Relaxed structures: P4/mmm TiAlN2(001) [rock salt (100)] on F-43m BeS(110)

6 cells of TiAlN2(001) on 3 of BeS(110), with [100] along [1-1-2]; the film is strained by +1.9% and −3.9% in the plane and +1.0% along its normal. The learned potential PET-MAD placed the film on the substrate, for up to three pairs of terminations. DFT then relaxed up to 6 Å on each side of the interface, with the rest of the substrate held and the rest of the film rigid, and the same atoms of each slab alone.

The interface (18 Al, 33 Be, 36 N, 33 S and 18 Ti atoms), relaxed in r2SCAN+rVV10:
138
Lattice="3.4399 4.8647 0 -6.8798 4.8647 0 0 0 44.8" pbc="T T F"
S -1.722 3.59 7.078
S 1.717 3.59 7.078
S -1.722 8.455 7.078
Be -3.442 4.526 7.569
Be -0.002 4.526 7.569
Be -3.442 9.39 7.569
Be -1.718 2.434 8.828
Be 1.722 2.434 8.828
Be -1.718 7.299 8.828
S 0.002 1.22 8.886
S -3.438 6.085 8.886
S 0.002 6.085 8.886
S -1.719 3.641 10.584
S 1.72 3.641 10.584
Be -3.439 4.861 10.614
Be 0.001 4.861 10.614
S -1.719 8.506 10.584
Be -3.439 9.726 10.614
S 0 1.216 12.307
Be -1.72 2.432 12.307
Be 1.72 2.432 12.307
S -3.44 6.081 12.307
S 0 6.081 12.307
Be -1.72 7.297 12.307
Be 0 0 14.027
S -5.16 3.649 14.027
S -1.72 3.648 14.027
S 1.72 3.648 14.027
Be -3.44 4.865 14.027
Be 0 4.865 14.027
S 0 1.216 15.747
Be -1.72 2.432 15.747
Be 1.72 2.432 15.747
S -3.44 6.081 15.747
S 0 6.081 15.747
Be -1.72 7.297 15.747
Be 0 0 17.467
S -5.16 3.648 17.467
S -1.72 3.648 17.467
S 1.72 3.648 17.467
Be -3.44 4.865 17.467
Be 0 4.865 17.467
S 0 1.216 19.187
Be -1.72 2.432 19.187
Be 1.72 2.432 19.187
S -3.44 6.081 19.187
S 0 6.081 19.187
Be -1.72 7.297 19.187
S -1.705 3.643 20.92
S 1.737 3.647 20.918
Be -3.425 4.849 20.885
Be -6.868 4.865 20.891
Be 0.011 4.875 20.928
S -1.713 8.504 20.914
S 0.03 1.254 22.616
S -3.422 6.066 22.625
S 0.026 6.078 22.644
Be -1.673 7.262 22.641
Be -1.725 2.438 22.681
Be -5.121 7.307 22.666
Be -3.406 9.463 23.941
Be -3.405 4.534 23.967
S -1.67 3.646 24.396
S 1.751 3.686 24.361
Be 0.044 4.908 24.407
S -1.726 8.446 24.408
Ti 2.125 4.172 26.921
Ti -0.128 5.81 26.933
Ti -1.85 3.371 27.006
Ti -2.408 7.438 27.016
N -1.558 1.347 27.091
Ti 0.447 1.76 27.128
N -6.163 4.593 27.117
Ti -4.159 4.973 27.119
N -2.138 5.4 27.066
N -4.432 7.005 27.116
N -3.843 2.953 27.16
N 0.145 3.754 27.192
Al -1.583 1.321 29.113
Al -3.843 2.932 29.138
Al 0.16 3.791 29.141
N 2.167 4.176 29.141
Al -6.176 4.563 29.13
Al -2.112 5.393 29.113
Al -4.415 7.034 29.128
N -2.424 7.412 29.141
N 0.441 1.723 29.163
N -1.849 3.363 29.157
N -4.131 4.993 29.156
N -0.13 5.789 29.174
Ti -1.847 3.359 31.249
Ti -4.138 4.984 31.245
N -1.561 1.332 31.275
Ti 0.445 1.736 31.251
N -3.853 2.954 31.269
N 0.161 3.766 31.272
Ti 2.168 4.173 31.26
N -6.146 4.574 31.268
N -2.131 5.388 31.276
Ti -0.123 5.79 31.266
N -4.426 7.012 31.266
Ti -2.42 7.414 31.25
Al -1.56 1.334 33.366
N 0.447 1.739 33.366
Al -3.853 2.955 33.366
N -1.846 3.361 33.366
Al 0.16 3.766 33.366
N 2.167 4.171 33.366
Al -6.146 4.577 33.366
N -4.139 4.982 33.366
Al -2.133 5.388 33.366
N -0.126 5.793 33.366
Al -4.426 7.009 33.366
N -2.419 7.415 33.366
N -1.559 1.333 35.459
Ti 0.448 1.738 35.464
N -3.853 2.955 35.459
Ti -1.845 3.36 35.464
N 0.161 3.765 35.459
Ti 2.168 4.171 35.464
N -6.146 4.576 35.459
Ti -4.139 4.981 35.464
N -2.133 5.387 35.459
Ti -0.125 5.792 35.464
N -4.426 7.009 35.459
Ti -2.419 7.414 35.464
Al -1.559 1.337 37.551
N 0.443 1.739 37.636
Al -3.852 2.958 37.551
N -1.85 3.361 37.636
Al 0.161 3.769 37.551
N 2.163 4.172 37.636
Al -6.145 4.58 37.551
N -4.143 4.982 37.636
Al -2.132 5.391 37.551
N -0.13 5.793 37.636
Al -4.425 7.012 37.551
N -2.423 7.415 37.636

The strained slab of P4/mmm TiAlN2(001) [rock salt (100)] alone (18 Al, 36 N and 18 Ti atoms), relaxed in r2SCAN+rVV10:
72
Lattice="3.4399 4.8647 0 -6.8798 4.8647 0 0 0 24" pbc="T T F"
N -1.539 1.341 6.698
N -3.832 2.963 6.698
N 0.181 3.773 6.698
N -6.125 4.584 6.698
N -2.112 5.395 6.698
N -4.405 7.017 6.698
Ti 0.468 1.746 6.754
Ti -1.825 3.368 6.754
Ti 2.188 4.179 6.754
Ti -4.118 4.989 6.754
Ti -0.105 5.8 6.754
Ti -2.398 7.422 6.754
Al -1.539 1.341 8.794
N 0.468 1.746 8.784
Al -3.832 2.963 8.794
N -1.825 3.368 8.784
Al 0.181 3.773 8.794
N 2.188 4.179 8.784
Al -6.125 4.584 8.794
N -4.119 4.989 8.784
Al -2.112 5.395 8.794
N -0.105 5.8 8.784
Al -4.405 7.017 8.794
N -2.399 7.422 8.784
N -1.538 1.341 10.888
Ti 0.468 1.746 10.894
N -3.832 2.962 10.888
Ti -1.825 3.368 10.894
N 0.181 3.773 10.888
Ti 2.188 4.179 10.894
N -6.125 4.584 10.888
Ti -4.118 4.989 10.894
N -2.112 5.395 10.888
Ti -0.105 5.8 10.894
N -4.405 7.016 10.888
Ti -2.398 7.422 10.894
Al -1.538 1.341 12.994
N 0.468 1.746 12.994
Al -3.832 2.962 12.994
N -1.825 3.368 12.994
Al 0.182 3.773 12.994
N 2.188 4.179 12.994
Al -6.125 4.584 12.994
N -4.118 4.989 12.994
Al -2.112 5.395 12.994
N -0.105 5.8 12.994
Al -4.405 7.016 12.994
N -2.398 7.422 12.994
N -1.538 1.34 15.087
Ti 0.469 1.745 15.091
N -3.831 2.962 15.087
Ti -1.824 3.367 15.091
N 0.182 3.772 15.087
Ti 2.189 4.178 15.091
N -6.125 4.583 15.087
Ti -4.117 4.989 15.091
N -2.111 5.394 15.087
Ti -0.104 5.799 15.091
N -4.405 7.016 15.087
Ti -2.397 7.421 15.091
Al -1.538 1.344 17.178
Al -3.831 2.966 17.178
Al 0.182 3.776 17.178
Al -6.124 4.587 17.178
Al -2.111 5.398 17.178
Al -4.404 7.019 17.178
N 0.464 1.746 17.264
N -1.829 3.368 17.264
N 2.184 4.179 17.264
N -4.122 4.989 17.264
N -0.109 5.8 17.264
N -2.402 7.422 17.264

The interface (18 Al, 33 Be, 36 N, 33 S and 18 Ti atoms), relaxed in r2SCAN+rVV10:
138
Lattice="3.4399 4.8647 0 -6.8798 4.8647 0 0 0 44.8" pbc="T T F"
S -1.722 3.59 7.133
S 1.717 3.59 7.133
S -1.722 8.455 7.133
Be -3.442 4.526 7.624
Be -0.002 4.526 7.624
Be -3.442 9.39 7.624
S 0.002 1.22 8.94
Be -1.718 2.434 8.883
Be 1.722 2.434 8.883
S -3.438 6.085 8.94
S 0.002 6.085 8.94
Be -1.718 7.299 8.883
S -1.719 3.641 10.638
S 1.72 3.641 10.638
S -1.719 8.506 10.638
Be -3.439 4.861 10.669
Be 0.001 4.861 10.669
Be -3.439 9.726 10.669
S 0 1.216 12.362
Be -1.72 2.432 12.362
Be 1.72 2.432 12.362
S -3.44 6.081 12.362
S 0 6.081 12.362
Be -1.72 7.297 12.362
Be 0 0 14.082
S -5.16 3.649 14.082
S -1.72 3.648 14.082
S 1.72 3.648 14.082
Be -3.44 4.865 14.082
Be 0 4.865 14.082
S 0 1.216 15.802
Be -1.72 2.432 15.802
Be 1.72 2.432 15.802
S -3.44 6.081 15.802
S 0 6.081 15.802
Be -1.72 7.297 15.802
Be 0 0 17.522
S -5.16 3.648 17.522
S -1.72 3.648 17.522
S 1.72 3.648 17.522
Be -3.44 4.865 17.522
Be 0 4.865 17.522
S 0 1.216 19.242
Be -1.72 2.432 19.242
Be 1.72 2.432 19.242
S -3.44 6.081 19.242
S 0 6.081 19.242
Be -1.72 7.297 19.242
S -1.73 3.645 20.947
Be -3.441 4.864 20.938
Be -0.009 4.853 20.94
Be -3.441 9.72 20.941
S 1.716 3.645 20.973
S -5.157 3.651 20.96
S -0.01 1.238 22.644
Be -1.735 2.436 22.675
Be 1.711 2.445 22.725
S -3.434 6.122 22.657
S -0.018 6.078 22.663
Be -1.711 7.33 22.711
Be -3.436 4.574 23.944
Be -0.047 4.539 23.981
Be -3.455 9.464 23.982
S -1.767 3.567 24.414
S -5.164 3.688 24.433
S 1.701 3.648 24.471
Al 1.638 3.412 27.076
Al -2.354 2.627 27.207
N -0.352 3.027 27.237
Al -4.69 4.209 27.202
N -2.666 4.65 27.224
N 1.362 5.473 27.198
N -4.962 6.239 27.19
N -0.94 7.056 27.227
N -3.249 8.676 27.238
Al -0.082 0.993 27.307
Al -0.649 5.056 27.305
Al -2.952 6.656 27.308
Ti -0.354 3.024 29.347
Ti 1.353 5.444 29.344
Ti -4.958 6.264 29.347
Ti -3.251 8.688 29.346
N -0.082 0.991 29.357
N -2.37 2.612 29.362
N 1.637 3.423 29.395
N -4.676 4.233 29.364
Ti -2.677 4.629 29.352
N -0.658 5.048 29.362
N -2.949 6.662 29.362
Ti -0.931 7.082 29.353
Al -0.083 0.991 31.467
Al -2.373 2.612 31.466
N -0.371 3.018 31.478
Al 1.637 3.424 31.467
Al -4.673 4.234 31.466
N -2.663 4.64 31.476
Al -0.656 5.046 31.464
N 1.351 5.454 31.475
N -4.957 6.257 31.475
Al -2.95 6.665 31.465
N -0.944 7.071 31.477
N -3.235 8.693 31.479
N -0.083 0.991 33.583
N -2.376 2.612 33.583
Ti -0.37 3.018 33.583
N 1.637 3.423 33.583
N -4.67 4.234 33.583
Ti -2.663 4.639 33.583
N -0.656 5.045 33.583
Ti 1.35 5.45 33.583
Ti -4.956 6.261 33.583
N -2.95 6.666 33.583
Ti -0.943 7.072 33.583
Ti -3.236 8.693 33.583
Al -0.082 0.992 35.674
Al -2.376 2.614 35.674
N -0.371 3.019 35.673
Al 1.638 3.425 35.674
Al -4.669 4.235 35.674
N -2.664 4.64 35.673
Al -0.656 5.046 35.674
N 1.349 5.451 35.673
N -4.957 6.262 35.673
Al -2.949 6.668 35.674
N -0.944 7.072 35.673
N -3.238 8.694 35.673
N -0.083 0.992 37.745
N -2.377 2.613 37.745
Ti -0.37 3.018 37.692
N 1.637 3.424 37.745
N -4.67 4.235 37.745
Ti -2.663 4.639 37.692
N -0.657 5.046 37.745
Ti 1.35 5.45 37.692
Ti -4.956 6.261 37.692
N -2.95 6.667 37.745
Ti -0.943 7.072 37.692
Ti -3.236 8.693 37.692

The strained slab of P4/mmm TiAlN2(001) [rock salt (100)] alone (18 Al, 36 N and 18 Ti atoms), relaxed in r2SCAN+rVV10:
72
Lattice="3.4399 4.8647 0 -6.8798 4.8647 0 0 0 24" pbc="T T F"
N -0.378 3.027 6.699
N -2.671 4.649 6.699
N 1.342 5.46 6.699
N -4.964 6.27 6.699
N -0.951 7.081 6.699
N -3.245 8.703 6.699
Al -0.091 1 6.804
Al -2.385 2.622 6.804
Al 1.629 3.433 6.804
Al -4.678 4.244 6.804
Al -0.665 5.054 6.805
Al -2.958 6.676 6.804
N -0.091 1 8.871
N -2.385 2.622 8.871
Ti -0.378 3.027 8.878
N 1.629 3.433 8.871
N -4.678 4.243 8.871
Ti -2.671 4.649 8.878
N -0.665 5.054 8.871
Ti 1.342 5.46 8.878
Ti -4.965 6.27 8.878
N -2.958 6.676 8.871
Ti -0.951 7.081 8.878
Ti -3.245 8.703 8.878
Al -0.091 1 10.988
Al -2.385 2.622 10.988
N -0.378 3.027 10.993
Al 1.629 3.432 10.988
Al -4.678 4.243 10.988
N -2.671 4.649 10.993
Al -0.664 5.054 10.988
N 1.342 5.459 10.993
N -4.964 6.27 10.993
Al -2.958 6.676 10.988
N -0.951 7.081 10.993
N -3.244 8.703 10.993
N -0.091 1 13.099
N -2.384 2.622 13.099
Ti -0.378 3.027 13.099
N 1.629 3.432 13.099
N -4.678 4.243 13.099
Ti -2.671 4.648 13.099
N -0.664 5.054 13.099
Ti 1.342 5.459 13.099
Ti -4.964 6.27 13.099
N -2.958 6.675 13.099
Ti -0.951 7.081 13.099
Ti -3.244 8.702 13.099
Al -0.09 1.001 15.19
Al -2.384 2.623 15.19
N -0.379 3.028 15.189
Al 1.63 3.434 15.19
Al -4.677 4.245 15.19
N -2.672 4.649 15.189
Al -0.664 5.055 15.19
N 1.341 5.46 15.189
N -4.965 6.271 15.189
Al -2.957 6.677 15.19
N -0.952 7.082 15.189
N -3.246 8.703 15.189
Ti -0.378 3.027 17.208
Ti -2.671 4.648 17.208
Ti 1.342 5.459 17.208
Ti -4.964 6.27 17.208
Ti -0.951 7.081 17.208
Ti -3.244 8.702 17.208
N -0.091 1.001 17.262
N -2.385 2.622 17.262
N 1.629 3.433 17.262
N -4.678 4.244 17.262
N -0.665 5.055 17.262
N -2.958 6.676 17.262
